Ta7VAu4 (I4mm)

Ta7VAu4 was derived from Nb2Au (P4/nmm; itself a constructed crystal) by replacing 87.5% of the Nb by Ta in an ordered pattern, then replacing Nb by V.

Method
We optimised the atoms and lattice with plane-wave r2SCAN, keeping the symmetry. For comparison we relaxed it with the hybrid HSE06, PBEsol and the machine-learned potential PET-OMat-S.

Computing times, on virtual CPUs of a shared AMD EPYC server
Method | k-points | One run
r2SCAN | 7×7×7 | 2.9 min on 1 CPU
PBEsol | 7×7×7 | 1.7 min on 1 CPU
r2SCAN (second run) | 7×7×7 | 2 min on 1 CPU
HSE06 | 7×7×7 | 1.7 min on 16 CPUs
PET-OMat-S | n/a | under 1 s on 1 CPU
One run is the wall time to compute the 12-atom cell from scratch, at fixed geometry with those k-points, plus any analysis of its bands, orbitals and charges, which differs between methods.

HSE06 tends to make a metal's bands too wide and its moments too large, so a GGA is often nearer to measurement. The density of states is a broadened average over interpolated bands, and can be 20% or more from the value at the Fermi level itself.

Structure
The crystal is tetragonal (I4mm). Its primitive cell in fractional coordinates:
a, b, c = 4.714, 4.714, 9.935 Å; α, β, γ = 103.72°, 103.72°, 90°
Ta 0.7901 0.7901 0.0802
Ta 0.2901 0.2901 0.0802
Ta 0.7067 0.2067 0.9135
Ta 0.1247 0.1247 0.7494
Ta 0.6247 0.6247 0.7494
Ta 0.3765 0.8765 0.253
Ta 0.8774 0.3774 0.2547
V 0.2077 0.7077 0.9154
Au 0.9575 0.9575 0.415
Au 0.4575 0.4575 0.415
Au 0.5427 0.0427 0.5854
Au 0.0445 0.5445 0.5889

Properties
Formation energy (eV/atom): r2SCAN gives −0.111, HSE06 gives −0.131, PBEsol gives −0.111, PET-OMat-S gives −0.092
Volume per atom (Å³): r2SCAN gives 17.33, HSE06 gives 17.31, PBEsol gives 17.00, PET-OMat-S gives 17.58
Bulk modulus (GPa): PET-OMat-S gives 186
Density of states within 0.4 eV of E_F (states/eV per atom): r2SCAN gives 0.67, HSE06 gives 0.51, PBEsol gives 0.73

It has no band gap in r2SCAN, and the states at the Fermi level are mainly Ta d. It has none in HSE06 either.

Stability
At 0 K, PET-OMat-S finds no imaginary vibration in a supercell of 48 atoms.